Relaxed point defects in GeSb2O7 (C2/c)

Each is one defect in a periodic cell, named by the atoms that it adds and removes. Nearby atoms may have rearranged, and its site needn't be the most stable one. Unless it was free, the lattice is the bulk crystal's, which may come from another functional.

One interstitial Ge atom (Ge9O56Sb16, charge +2), loosely relaxed in r2SCAN:
81
Lattice="8.4174 2.3547 5.4591 8.5956 2.3547 -5.3271 -0.0891 9.4189 5.3931" pbc="T T T"
O 8.538 4.362 -3.843
Sb 10.237 3.473 -3.662
O 9.706 2.831 -1.962
Sb 6.703 6 -1.72
O 4.955 1.904 -1.576
O 13.467 4.346 -1.511
Sb 10.239 5.899 -0.961
O 12.125 6.707 -1.019
O 8.325 5.117 -0.893
O 7.3 2.603 -0.701
O 7.222 7.524 -0.671
O 5.826 5.226 -0.118
O 2.474 1.962 0
Ge 12.768 3.559 0.041
O 11.082 4.343 0.099
Ge 12.716 8.215 0.117
O 11.036 9.062 0.101
O 9.662 6.782 0.599
O 9.687 11.325 0.727
Ge 6.567 2.222 0.856
Sb 6.752 8.158 1.028
O 4.817 2.582 1.128
Sb 7.365 4.616 1.067
O 4.851 7.386 1.12
O 13.39 5.063 1.205
Sb 15.304 5.837 1.15
O 8.394 9.002 1.498
O 3.578 5.052 1.575
O 12.066 7.41 1.69
Sb 10.156 8.22 1.745
Sb 10.378 3.401 1.812
O 9.071 4.744 1.829
O 7.173 6.438 2.01
O 7.271 11.269 1.96
O 15.803 8.93 2.102
O 2.502 2.698 2.719
Ge 4.253 3.568 2.718
O 2.455 7.386 2.709
Ge 4.189 8.125 2.715
O 5.945 8.905 2.741
Ge 12.668 10.632 2.743
O 5.914 4.394 2.818
Ge 12.743 5.887 2.803
O 14.443 6.667 2.818
O 10.932 9.811 2.766
O 14.425 11.421 2.79
O 11.158 4.989 2.884
O 1.082 5.021 3.29
O 9.583 7.394 3.34
O 9.728 2.745 3.459
Sb 6.802 10.508 3.592
O 4.787 6.671 3.843
O 13.232 9.132 3.795
Sb 6.684 5.898 3.902
O 8.472 9.704 4.11
O 8.36 5.058 4.264
O 3.574 8.994 4.296
O 12.019 11.448 4.346
Sb 10.108 5.891 4.38
O 12.022 6.732 4.359
Sb 1.605 8.234 4.387
Sb 10.097 10.687 4.425
O 7.123 7.557 4.75
O 7.222 2.786 4.803
Ge 4.032 10.519 5.302
Ge 12.551 8.273 5.405
O 5.842 5.088 5.521
O 10.887 9.089 5.474
O 5.949 9.894 5.547
O 14.357 12.113 5.525
O 9.608 6.621 6.051
O 9.556 11.442 6.096
O 4.783 7.432 6.509
Sb 6.702 8.167 6.5
O 8.379 9.046 6.812
O 3.465 9.741 6.954
Sb 10.06 8.138 7.108
O 12.1 12.061 7.051
O 7.36 11.334 7.684
Sb 6.69 10.579 9.285
O 8.357 9.681 9.594

One interstitial Ge atom (Ge9O56Sb16, charge +3, atomic moments summing to 0.9 μB), loosely relaxed in r2SCAN:
81
Lattice="8.4174 2.3547 5.4591 8.5956 2.3547 -5.3271 -0.0891 9.4189 5.3931" pbc="T T T"
O 8.549 4.397 -3.838
Sb 10.212 3.465 -3.65
O 9.687 2.848 -1.929
Sb 6.676 6.039 -1.739
O 4.955 1.971 -1.552
O 13.511 4.372 -1.49
Sb 10.259 5.894 -0.956
O 12.154 6.703 -1.047
O 8.278 5.117 -0.894
O 7.202 7.549 -0.686
O 7.177 2.776 -0.194
Ge 4.032 1.12 -0.137
O 5.8 5.165 -0.145
O 2.436 1.996 0.003
Ge 12.78 3.571 0.042
O 11.08 4.336 0.112
Ge 12.738 8.206 0.071
O 11.054 9.042 0.084
O 9.695 6.7 0.655
O 9.684 11.312 0.733
Sb 7.325 4.563 0.884
Sb 6.777 8.164 1.047
Ge 6.435 1.798 1.104
O 4.867 7.374 1.105
O 4.791 2.497 1.152
O 13.406 5.071 1.213
Sb 15.303 5.897 1.16
O 8.422 9.031 1.471
O 3.567 5.028 1.562
O 12.085 7.422 1.667
Sb 10.164 8.22 1.73
Sb 10.394 3.372 1.816
O 8.911 4.529 1.797
O 7.209 6.416 1.926
O 15.838 8.888 2.092
O 7.321 11.383 2.06
O 7.47 2.08 2.406
O 5.987 4.342 2.595
O 2.504 2.681 2.725
Ge 4.242 3.544 2.684
O 2.476 7.383 2.712
Ge 4.22 8.13 2.696
O 5.961 8.95 2.741
Ge 12.677 10.662 2.718
O 11.094 5.026 2.838
Ge 12.699 5.932 2.757
O 14.427 6.693 2.822
O 10.941 9.82 2.764
O 1.076 5.015 3.31
O 9.567 7.445 3.344
O 9.776 2.748 3.486
Sb 6.757 10.603 3.637
Sb 6.728 5.862 3.796
O 4.821 6.646 3.792
O 13.231 9.149 3.802
O 8.39 5.042 4.235
O 8.406 9.83 4.193
O 12.001 6.75 4.341
O 3.596 8.984 4.29
O 12.045 11.474 4.326
Sb 10.091 5.937 4.389
Sb 1.634 8.227 4.396
Sb 10.127 10.697 4.426
O 7.163 7.509 4.683
O 7.273 2.794 4.861
O 5.863 5.075 5.438
Ge 12.529 8.282 5.419
O 10.874 9.09 5.474
O 5.931 9.789 5.464
O 14.378 12.127 5.561
O 9.57 6.667 6.056
O 9.603 11.393 6.119
Sb 6.735 8.068 6.44
O 4.811 7.409 6.506
O 8.338 9.059 6.821
O 3.439 9.725 6.919
Sb 10.047 8.164 7.13
O 12.129 12.07 7.057
O 5.852 9.18 8.013
Sb 6.742 10.588 9.371
O 8.397 9.662 9.568

O in place of one Sb atom (Ge8O57Sb15, charge +1, atomic moments summing to 1.8 μB), loosely relaxed in r2SCAN:
80
Lattice="8.4174 2.3547 5.4591 8.5956 2.3547 -5.3271 -0.0891 9.4189 5.3931" pbc="T T T"
O 8.513 4.274 -4.156
Sb 10.239 3.455 -3.731
O 9.748 2.818 -2.027
Sb 6.861 5.967 -1.572
O 4.913 2.018 -1.483
O 8.545 5.035 -1.32
O 13.65 4.655 -1.158
Sb 10.244 5.896 -0.992
O 12.156 6.724 -1.041
O 7.35 7.504 -0.581
O 7.338 2.704 -0.48
O 2.541 1.999 0.019
O 10.999 9.027 0.046
O 11.125 4.307 0.098
O 5.968 5.075 0.051
Ge 12.747 8.236 0.107
O 9.595 11.353 0.607
O 9.736 6.578 0.696
Sb 6.777 3.543 1.103
O 4.862 7.41 1.135
Sb 6.783 8.271 1.06
O 4.95 2.661 1.269
O 13.33 5.064 1.348
Sb 15.175 5.857 1.27
O 8.515 9.082 1.337
O 8.482 4.333 1.446
O 3.567 5.106 1.571
Sb 10.208 3.492 1.715
O 12.068 7.412 1.688
Sb 10.154 8.165 1.708
O 7.255 6.697 2.094
O 15.752 8.915 2.157
O 7.263 11.373 2.151
Ge 4.157 3.718 2.619
O 2.572 2.691 2.724
O 5.925 4.41 2.705
O 2.501 7.418 2.693
Ge 4.242 8.198 2.731
O 14.34 11.326 2.738
O 10.974 5.082 2.799
O 5.94 9.02 2.808
O 10.995 9.796 2.759
Ge 12.727 10.565 2.775
Ge 12.674 5.909 2.866
O 14.41 6.711 2.895
O 1.186 5.126 3.319
O 9.733 2.814 3.426
O 9.644 7.488 3.404
Sb 6.755 6.003 3.782
O 4.819 6.67 3.818
Sb 6.733 10.608 3.822
O 13.332 9.047 3.91
O 8.395 5.037 4.085
O 8.456 9.786 4.065
Sb 1.715 8.298 4.333
O 3.59 9.025 4.328
Sb 10.087 5.924 4.417
O 12.019 6.715 4.415
Sb 10.136 10.672 4.383
O 12.068 11.457 4.354
O 6.244 2.775 4.548
O 7.198 7.51 4.852
O 5.884 5.044 5.434
Ge 4.171 10.56 5.437
Ge 12.659 8.292 5.465
O 10.928 9.059 5.451
O 5.886 9.795 5.477
Ge 12.749 12.792 5.616
O 14.4 12.157 5.651
O 9.625 6.595 6.125
O 9.675 11.353 6.082
O 4.727 7.333 6.471
Sb 6.64 8.163 6.549
O 8.351 9.05 6.753
O 3.442 9.743 6.955
Sb 10.03 8.213 7.078
O 12.007 12.093 7.162
O 7.634 11.262 7.603
O 7.374 10.71 8.805
O 8.34 9.834 9.234

O in place of one Sb atom (Ge8O57Sb15, charge -1), loosely relaxed in r2SCAN:
80
Lattice="8.4174 2.3547 5.4591 8.5956 2.3547 -5.3271 -0.0891 9.4189 5.3931" pbc="T T T"
O 8.538 4.317 -4.03
Sb 10.252 3.493 -3.687
O 9.766 2.778 -2.007
Sb 6.817 5.914 -1.597
O 4.927 2.008 -1.524
O 13.369 4.441 -1.459
O 8.508 5.029 -1.285
Sb 10.189 5.926 -0.986
O 12.078 6.758 -1.028
O 7.307 7.455 -0.58
O 7.332 2.672 -0.418
O 2.539 1.998 -0.001
O 11.045 4.335 0.046
O 10.984 9.049 0.035
Ge 4.268 1.182 0.054
O 5.968 5.037 0.062
Ge 4.246 5.869 0.053
O 9.701 6.601 0.711
O 9.696 11.344 0.679
Sb 6.744 8.282 1.036
Sb 15.265 5.767 1.11
O 4.842 7.407 1.138
O 4.921 2.676 1.21
Sb 6.769 3.519 1.169
O 13.369 5.081 1.209
O 8.49 9.073 1.33
O 8.484 4.312 1.46
O 3.575 5.04 1.611
Sb 10.236 3.484 1.667
O 12.07 7.418 1.662
Sb 10.149 8.187 1.696
O 7.221 6.708 2.1
O 15.744 8.917 2.161
O 7.276 11.37 2.171
O 2.427 2.757 2.669
O 2.469 7.433 2.699
Ge 4.208 8.256 2.698
O 10.986 9.771 2.745
Ge 4.22 3.454 2.827
O 5.92 4.366 2.759
O 11.009 5.078 2.756
Ge 12.724 5.901 2.782
O 14.445 6.666 2.811
O 5.929 9.028 2.801
Ge 12.723 10.565 2.768
O 14.356 11.305 2.766
O 1.109 5.162 3.343
O 9.732 2.812 3.376
O 9.665 7.493 3.388
Sb 6.733 6.001 3.791
O 4.799 6.701 3.809
Sb 6.737 10.613 3.825
O 13.31 8.993 3.92
O 8.42 5.102 4.082
O 8.45 9.764 4.076
Sb 1.673 8.334 4.335
O 3.567 9.062 4.303
O 12.054 11.373 4.347
Sb 10.133 5.929 4.393
O 12.049 6.685 4.375
Sb 10.142 10.631 4.395
O 7.417 2.931 4.669
O 7.175 7.52 4.858
O 5.867 5.049 5.397
Ge 4.145 5.88 5.402
Ge 12.777 12.915 5.378
O 10.934 9.028 5.458
O 5.882 9.796 5.477
O 14.403 12.19 5.634
O 9.605 6.618 6.074
O 9.644 11.326 6.087
O 4.723 7.351 6.476
Sb 6.665 8.18 6.568
O 8.387 9.044 6.811
O 3.462 9.781 6.975
Sb 10.074 8.167 7.098
O 12.025 12.133 7.051
O 7.379 11.275 7.781
O 7.152 10.895 9.08
O 8.175 9.965 9.45

O in place of one Sb atom (Ge8O57Sb15, charge -3), loosely relaxed in r2SCAN:
80
Lattice="8.4174 2.3547 5.4591 8.5956 2.3547 -5.3271 -0.0891 9.4189 5.3931" pbc="T T T"
O 8.586 4.398 -3.858
Sb 10.25 3.509 -3.673
O 9.806 2.775 -1.985
Sb 6.825 5.902 -1.552
O 4.908 2.002 -1.522
O 13.3 4.359 -1.506
O 8.524 5.043 -1.233
Sb 10.214 5.924 -0.98
O 12.095 6.751 -1.019
O 7.298 2.725 -0.477
O 7.317 7.439 -0.54
O 2.534 2 -0.003
O 10.981 9.059 0.046
Ge 4.25 1.184 0.051
O 11.054 4.347 0.057
O 5.986 5.017 0.098
Ge 4.276 5.856 0.074
O 9.72 6.616 0.713
O 9.66 11.385 0.673
Sb 6.741 8.275 1.065
O 4.897 2.684 1.197
Sb 6.823 3.416 1.225
O 13.361 5.088 1.247
Sb 15.32 5.826 1.161
O 4.85 7.4 1.15
O 8.493 9.075 1.32
O 8.496 4.346 1.439
O 3.591 5.042 1.624
Sb 10.228 3.5 1.663
O 12.068 7.433 1.681
Sb 10.156 8.2 1.695
O 7.221 6.721 2.157
O 15.735 8.939 2.21
O 7.265 11.374 2.209
O 2.436 2.774 2.669
O 2.48 7.438 2.672
Ge 4.194 8.254 2.714
O 10.99 9.779 2.744
Ge 4.241 3.428 2.84
O 5.917 4.356 2.76
O 11 5.093 2.76
Ge 12.721 5.898 2.783
O 14.441 6.682 2.838
O 5.917 9.04 2.81
Ge 12.725 10.586 2.784
O 14.36 11.299 2.776
O 1.129 5.148 3.343
O 9.691 2.852 3.359
O 9.684 7.515 3.395
Sb 6.714 5.954 3.83
O 4.78 6.729 3.801
Sb 6.737 10.62 3.843
O 13.323 8.987 3.94
O 8.437 5.12 4.101
O 8.46 9.772 4.075
Sb 1.582 8.348 4.309
O 3.512 9.071 4.3
Sb 10.138 5.94 4.394
O 12.056 6.685 4.382
Sb 10.161 10.621 4.405
O 12.066 11.355 4.371
O 7.121 2.982 4.807
O 7.157 7.507 4.865
Ge 4.128 5.925 5.409
O 5.85 9.765 5.447
Ge 12.83 12.957 5.423
O 5.814 5.168 5.455
O 10.957 9.017 5.457
O 14.412 12.148 5.626
O 9.645 6.616 6.083
O 9.664 11.333 6.082
O 4.703 7.389 6.49
Sb 6.663 8.182 6.576
O 8.423 8.976 6.701
O 3.451 9.782 6.976
Sb 10.102 8.169 7.109
O 12.024 12.141 7.061
O 7.338 11.106 7.384
O 7.291 10.765 8.828
O 8.277 9.84 9.146

O in place of one Sb atom (Ge8O57Sb15, charge +2, atomic moments summing to 0.9 μB), loosely relaxed in r2SCAN:
80
Lattice="8.4174 2.3547 5.4591 8.5956 2.3547 -5.3271 -0.0891 9.4189 5.3931" pbc="T T T"
O 8.523 4.276 -4.166
Sb 10.238 3.46 -3.732
O 9.742 2.827 -2.03
Sb 6.859 5.986 -1.608
O 4.925 2.028 -1.481
O 8.529 5.044 -1.309
O 13.678 4.649 -1.152
Sb 10.235 5.896 -0.989
O 12.157 6.716 -1.042
O 7.348 7.522 -0.605
O 7.355 2.696 -0.474
O 2.539 2 0.015
O 5.956 5.116 0.021
O 11.005 9.016 0.046
O 11.118 4.311 0.099
Ge 12.757 8.221 0.104
O 9.599 11.338 0.605
O 9.73 6.571 0.704
Sb 6.748 3.615 1.039
O 4.859 7.414 1.124
Sb 6.791 8.264 1.055
O 4.961 2.664 1.264
O 13.332 5.065 1.346
Sb 15.184 5.856 1.26
O 8.52 9.079 1.333
O 8.462 4.296 1.497
O 3.566 5.115 1.565
Sb 10.214 3.489 1.721
O 12.071 7.41 1.687
Sb 10.156 8.159 1.716
O 7.251 6.678 2.072
O 15.762 8.918 2.123
O 7.276 11.373 2.143
Ge 4.156 3.723 2.618
O 2.57 2.696 2.722
O 5.93 4.405 2.693
O 2.493 7.423 2.704
Ge 4.256 8.197 2.72
O 14.347 11.325 2.725
O 10.97 5.063 2.811
O 5.949 9.011 2.801
O 10.99 9.802 2.758
Ge 12.717 10.576 2.776
Ge 12.676 5.907 2.864
O 14.415 6.716 2.886
O 1.186 5.143 3.332
O 9.683 2.761 3.425
O 9.638 7.489 3.408
Sb 6.766 6 3.771
O 4.825 6.669 3.813
Sb 6.74 10.607 3.812
O 13.324 9.063 3.893
O 8.401 5.035 4.088
O 8.456 9.785 4.082
O 3.615 9.046 4.32
Sb 10.086 5.93 4.423
O 12.017 6.719 4.413
Sb 1.782 8.296 4.363
Sb 10.131 10.685 4.382
O 12.061 11.465 4.354
O 6.28 2.74 4.552
O 7.217 7.521 4.832
O 5.892 5.047 5.422
Ge 12.642 8.313 5.448
Ge 4.184 10.587 5.446
O 10.915 9.071 5.455
O 5.897 9.81 5.478
O 14.401 12.157 5.647
Ge 12.749 12.804 5.619
O 9.61 6.609 6.127
O 9.663 11.357 6.09
O 4.725 7.34 6.463
Sb 6.622 8.157 6.516
O 8.332 9.071 6.815
O 3.443 9.748 6.95
Sb 10.033 8.214 7.083
O 12.006 12.092 7.165
O 7.701 11.171 7.706
O 7.319 10.591 8.778
O 8.239 9.848 9.356

O in place of one Sb atom (Ge8O57Sb15, charge -2, atomic moments summing to 0.9 μB), loosely relaxed in r2SCAN:
80
Lattice="8.4174 2.3547 5.4591 8.5956 2.3547 -5.3271 -0.0891 9.4189 5.3931" pbc="T T T"
O 8.552 4.362 -3.93
Sb 10.244 3.501 -3.682
O 9.784 2.775 -1.996
Sb 6.818 5.904 -1.565
O 4.917 2.005 -1.521
O 13.357 4.418 -1.469
O 8.516 5.035 -1.259
Sb 10.2 5.924 -0.984
O 12.086 6.756 -1.022
O 7.305 7.449 -0.56
O 7.315 2.695 -0.441
O 2.534 2.001 0
O 10.978 9.058 0.035
Ge 4.258 1.184 0.057
O 11.051 4.342 0.051
O 5.978 5.019 0.087
Ge 4.265 5.858 0.068
O 9.708 6.611 0.709
O 9.677 11.36 0.677
Sb 6.74 8.283 1.049
Sb 15.287 5.798 1.138
O 4.844 7.407 1.147
O 4.907 2.678 1.208
Sb 6.804 3.447 1.219
O 13.369 5.088 1.226
O 8.489 9.077 1.323
O 8.493 4.336 1.439
O 3.58 5.04 1.62
Sb 10.228 3.493 1.666
O 12.067 7.427 1.667
Sb 10.151 8.196 1.69
O 7.221 6.721 2.126
O 15.734 8.927 2.194
O 7.266 11.375 2.193
O 2.434 2.759 2.674
O 2.469 7.439 2.689
Ge 4.198 8.258 2.708
O 10.987 9.775 2.745
Ge 4.228 3.443 2.834
O 5.917 4.364 2.764
O 11.006 5.089 2.754
Ge 12.723 5.899 2.784
O 14.439 6.675 2.826
O 5.92 9.037 2.806
Ge 12.72 10.568 2.772
O 14.349 11.298 2.766
O 1.119 5.151 3.338
O 9.717 2.844 3.374
O 9.678 7.507 3.388
Sb 6.722 5.983 3.804
O 4.788 6.713 3.805
Sb 6.735 10.618 3.838
O 13.313 8.987 3.933
O 8.428 5.121 4.083
O 8.453 9.768 4.073
Sb 1.622 8.346 4.319
O 3.538 9.066 4.304
Sb 10.137 5.937 4.39
O 12.052 6.685 4.379
Sb 10.15 10.626 4.401
O 12.06 11.366 4.356
O 7.328 2.996 4.752
O 7.161 7.514 4.862
O 5.845 5.104 5.426
Ge 4.136 5.899 5.404
Ge 12.797 12.932 5.397
O 10.947 9.023 5.46
O 5.866 9.781 5.467
O 14.41 12.179 5.63
O 9.624 6.618 6.075
O 9.655 11.329 6.085
O 4.71 7.363 6.478
Sb 6.661 8.176 6.574
O 8.402 9.006 6.748
O 3.451 9.781 6.977
Sb 10.086 8.169 7.101
O 12.023 12.139 7.055
O 7.389 11.196 7.569
O 7.202 10.758 8.934
O 8.245 9.888 9.273

O in place of one Ge atom (Ge7O57Sb16, charge -2), loosely relaxed in r2SCAN:
80
Lattice="8.4174 2.3547 5.4591 8.5956 2.3547 -5.3271 -0.0891 9.4189 5.3931" pbc="T T T"
O 8.663 4.274 -3.953
Sb 10.427 3.408 -3.699
O 9.758 2.765 -2.014
O 4.741 2.007 -1.645
Sb 6.826 5.959 -1.577
O 13.448 4.347 -1.424
O 8.504 5.054 -1.278
Sb 10.212 5.909 -1.003
O 12.145 6.705 -0.989
O 7.123 2.775 -0.577
O 7.31 7.496 -0.54
O 4.148 2.103 -0.404
O 2.379 1.902 -0.181
O 11.038 4.344 0.056
O 5.969 5.094 0.065
O 11.047 9.022 0.062
O 9.726 6.643 0.678
O 9.745 11.296 0.691
O 4.857 7.422 1.146
Sb 6.774 8.19 1.138
Sb 6.777 3.478 1.16
O 13.383 5.089 1.211
O 4.948 2.819 1.329
Sb 15.356 5.807 1.251
O 8.48 4.357 1.369
O 8.458 9.078 1.425
O 3.599 5.091 1.608
Sb 10.176 3.49 1.7
O 12.089 7.446 1.665
Sb 10.156 8.22 1.689
O 7.228 6.63 2.139
O 15.775 9.003 2.199
O 7.128 11.293 2.252
O 2.448 7.376 2.626
O 2.519 2.733 2.697
O 10.969 5.118 2.707
Ge 12.675 5.987 2.707
Ge 4.182 8.182 2.731
Ge 4.238 3.567 2.793
O 14.431 6.723 2.82
O 5.907 9.011 2.776
O 11.004 9.742 2.787
Ge 12.694 10.665 2.769
O 5.987 4.365 2.851
O 14.469 11.374 2.873
O 9.631 2.762 3.345
O 1.17 5.107 3.318
O 9.63 7.47 3.347
Sb 6.759 5.916 3.84
O 4.842 6.649 3.849
O 13.339 9.076 3.917
Sb 6.759 10.5 3.95
O 8.441 5.037 4.086
O 8.506 9.738 4.109
O 3.523 8.919 4.216
O 12.017 6.78 4.3
Sb 1.673 8.3 4.312
Sb 10.111 5.932 4.378
Sb 10.162 10.65 4.407
O 12.073 11.377 4.452
O 7.255 7.443 4.848
O 7.233 2.731 4.897
Ge 4.193 5.913 5.444
O 10.945 9.036 5.439
O 5.905 5.056 5.499
Ge 12.663 8.241 5.476
O 5.979 9.718 5.505
O 14.402 12.131 5.549
Ge 12.681 12.946 5.505
O 9.658 6.609 6.083
O 9.598 11.368 6.065
Sb 6.698 8.219 6.499
O 4.798 7.394 6.566
O 8.414 9.042 6.814
Sb 10.091 8.175 7.092
O 12.002 12.151 7.061
O 3.521 9.75 7.17
O 7.217 11.353 7.566
Sb 6.68 10.619 9.22
O 8.385 9.766 9.516

O in place of one Ge atom (Ge7O57Sb16, charge -4), loosely relaxed in r2SCAN:
80
Lattice="8.4174 2.3547 5.4591 8.5956 2.3547 -5.3271 -0.0891 9.4189 5.3931" pbc="T T T"
O 8.525 4.36 -3.97
O 9.86 2.838 -2.155
O 4.911 2.029 -1.687
Sb 6.877 5.917 -1.603
O 13.489 4.394 -1.392
O 8.564 5.058 -1.301
Sb 10.262 5.931 -1.037
O 12.158 6.716 -1.025
O 7.285 2.82 -0.561
O 7.307 7.455 -0.538
O 2.279 2.057 -0.226
O 11.041 4.34 0.015
O 5.978 5.102 0.042
O 11.056 9.032 0.048
Ge 12.789 8.261 0.13
O 9.738 6.642 0.644
O 9.684 11.317 0.654
Sb 6.743 3.471 1.129
O 13.363 5.101 1.15
O 4.87 7.401 1.135
Sb 6.793 8.196 1.132
O 4.896 2.873 1.218
Sb 15.292 5.793 1.196
Sb 1.709 1.214 1.421
O 8.453 4.359 1.381
O 8.501 9.046 1.382
O 3.586 5.114 1.609
Sb 10.168 3.525 1.681
O 12.109 7.43 1.673
Sb 10.203 8.195 1.679
O 7.237 6.641 2.13
O 15.756 9.025 2.182
O 7.216 11.323 2.18
O 12.329 12.137 2.496
O 2.45 7.399 2.6
O 2.521 2.768 2.659
Ge 4.245 3.546 2.736
O 10.959 5.147 2.656
Ge 4.181 8.227 2.682
O 5.911 9.014 2.743
O 5.97 4.382 2.825
Ge 12.751 5.791 2.835
O 14.441 6.736 2.798
O 11.02 9.743 2.767
Ge 12.807 10.472 2.915
O 14.612 11.293 2.943
O 9.615 2.749 3.301
O 1.172 5.125 3.289
O 9.624 7.502 3.345
Sb 6.724 5.935 3.821
O 4.828 6.666 3.852
O 13.361 9.012 3.917
Sb 6.591 10.66 3.896
O 8.397 5.08 4.046
O 8.414 9.86 4.056
O 3.531 8.929 4.181
O 12.023 6.748 4.324
Sb 1.69 8.325 4.303
Sb 10.109 10.715 4.319
Sb 10.091 5.949 4.365
O 12.088 11.281 4.595
O 7.254 2.747 4.848
O 7.238 7.453 4.839
O 10.938 9.042 5.4
O 5.888 5.064 5.48
Ge 12.646 8.2 5.476
O 5.987 9.751 5.496
O 14.421 12.129 5.54
Ge 12.672 12.921 5.48
O 9.625 11.404 6.019
O 9.603 6.684 6.056
Sb 6.711 8.269 6.476
O 3.463 10.063 6.45
O 4.796 7.424 6.572
O 8.422 9.094 6.787
Sb 10.088 8.217 7.062
O 12.001 12.178 7.065
O 7.168 11.345 7.542
Sb 6.699 10.61 9.21
O 8.412 9.772 9.493

O in place of one Ge atom (Ge7O57Sb16, charge -1, atomic moments summing to 0.9 μB), loosely relaxed in r2SCAN:
80
Lattice="8.4174 2.3547 5.4591 8.5956 2.3547 -5.3271 -0.0891 9.4189 5.3931" pbc="T T T"
O 8.688 4.28 -3.957
Sb 10.393 3.377 -3.592
O 9.717 2.739 -1.941
O 4.644 1.992 -1.552
Sb 6.831 5.965 -1.568
O 13.434 4.349 -1.415
O 8.504 5.053 -1.275
Sb 10.202 5.917 -0.989
O 12.139 6.707 -0.993
O 7.102 2.771 -0.59
O 7.303 7.513 -0.545
O 4 1.579 -0.422
O 2.653 2.046 -0.166
Ge 4.266 5.895 0.035
O 11.042 9.036 0.033
O 11.027 4.345 0.064
O 5.972 5.108 0.07
O 9.717 6.665 0.687
O 9.771 11.357 0.656
O 4.862 7.428 1.14
Sb 6.781 8.202 1.137
Sb 6.742 3.464 1.15
O 13.37 5.086 1.247
O 4.897 2.862 1.286
Sb 15.357 5.818 1.257
O 8.449 4.346 1.367
O 8.447 9.13 1.398
O 3.601 5.108 1.621
O 12.078 7.493 1.643
Sb 10.14 8.277 1.646
Sb 10.145 3.493 1.691
O 7.252 6.653 2.147
O 15.765 8.982 2.196
O 7.133 11.302 2.253
O 2.437 7.377 2.604
O 2.503 2.721 2.709
O 10.955 5.162 2.681
Ge 12.639 6.059 2.655
Ge 4.179 8.176 2.712
Ge 4.237 3.561 2.79
O 14.413 6.712 2.831
O 5.901 9.028 2.774
O 11.001 9.774 2.771
Ge 12.699 10.659 2.774
O 5.994 4.363 2.855
O 14.462 11.379 2.859
O 1.158 5.102 3.316
O 9.64 7.568 3.325
O 9.717 2.841 3.404
Sb 6.776 5.902 3.832
O 4.86 6.645 3.83
O 13.333 9.069 3.914
Sb 6.811 10.489 3.946
O 8.488 5.042 4.08
O 8.53 9.713 4.118
O 3.529 8.843 4.233
Sb 10.105 6.03 4.303
O 12.042 6.745 4.306
Sb 1.659 8.292 4.284
Sb 10.18 10.619 4.446
O 12.07 11.377 4.462
O 7.225 2.737 4.902
O 7.279 7.418 4.851
Ge 4.203 5.933 5.419
O 10.954 9.009 5.433
O 5.91 5.056 5.5
O 6.012 9.706 5.49
Ge 12.668 12.939 5.517
O 14.392 12.139 5.553
O 9.709 6.561 6.067
O 9.594 11.34 6.098
O 4.793 7.409 6.549
Sb 6.707 8.2 6.493
O 8.425 9.016 6.8
Sb 10.093 8.15 7.093
O 11.99 12.155 7.077
O 3.5 9.757 7.203
O 7.216 11.36 7.573
Sb 6.662 10.625 9.221
O 8.375 9.779 9.499

O in place of one Ge atom (Ge7O57Sb16, charge -3, atomic moments summing to 0.9 μB), loosely relaxed in r2SCAN:
80
Lattice="8.4174 2.3547 5.4591 8.5956 2.3547 -5.3271 -0.0891 9.4189 5.3931" pbc="T T T"
O 8.581 4.291 -3.876
Sb 10.37 3.438 -3.697
O 9.759 2.782 -1.99
O 4.974 2.008 -1.883
Sb 6.819 5.955 -1.588
O 13.437 4.332 -1.435
O 8.5 5.077 -1.255
Sb 10.208 5.923 -0.992
O 12.147 6.716 -0.982
O 4.335 1.936 -0.677
O 7.176 2.773 -0.569
O 7.297 7.499 -0.552
O 2.249 1.978 0.01
O 11.029 4.347 0.072
O 5.967 5.101 0.062
O 11.042 9.016 0.09
O 9.734 6.626 0.703
O 9.718 11.284 0.719
O 4.853 7.415 1.144
Sb 6.774 8.18 1.133
Sb 6.738 3.464 1.151
O 13.378 5.11 1.152
Sb 15.34 5.801 1.235
O 4.895 2.856 1.301
O 8.454 4.335 1.387
O 8.467 9.043 1.434
O 3.578 5.107 1.613
Sb 10.161 3.494 1.713
O 12.095 7.44 1.676
Sb 10.157 8.193 1.733
O 7.232 6.625 2.132
O 15.769 9.025 2.204
O 7.201 11.28 2.194
O 2.441 7.387 2.639
O 2.506 2.747 2.737
O 10.992 5.082 2.748
Ge 12.678 5.972 2.699
Ge 4.18 8.185 2.73
Ge 4.225 3.568 2.786
O 14.422 6.731 2.809
O 5.915 8.999 2.765
O 11.001 9.733 2.798
Ge 12.681 10.681 2.752
O 5.976 4.375 2.853
O 14.456 11.385 2.856
O 1.171 5.128 3.339
O 9.645 2.772 3.371
O 9.675 7.414 3.385
Sb 6.764 5.912 3.834
O 4.837 6.656 3.843
O 13.33 9.07 3.911
Sb 6.786 10.528 3.905
O 8.43 5.039 4.093
O 8.522 9.736 4.098
O 3.526 8.913 4.224
O 12.048 6.726 4.335
Sb 1.672 8.309 4.344
Sb 10.166 10.658 4.412
Sb 10.13 5.864 4.462
O 12.076 11.378 4.457
O 7.24 7.448 4.833
O 7.218 2.743 4.871
Ge 4.192 5.918 5.442
O 10.95 9.048 5.443
O 5.898 5.072 5.498
Ge 12.653 8.224 5.467
O 6.04 9.723 5.476
O 14.401 12.128 5.548
Ge 12.673 12.945 5.502
O 9.591 6.684 6.084
O 9.611 11.36 6.081
Sb 6.71 8.229 6.484
O 4.795 7.405 6.556
O 8.405 9.072 6.837
Sb 10.078 8.2 7.107
O 12.001 12.145 7.059
O 3.469 9.741 7.185
O 7.199 11.354 7.565
Sb 6.675 10.615 9.218
O 8.383 9.775 9.524
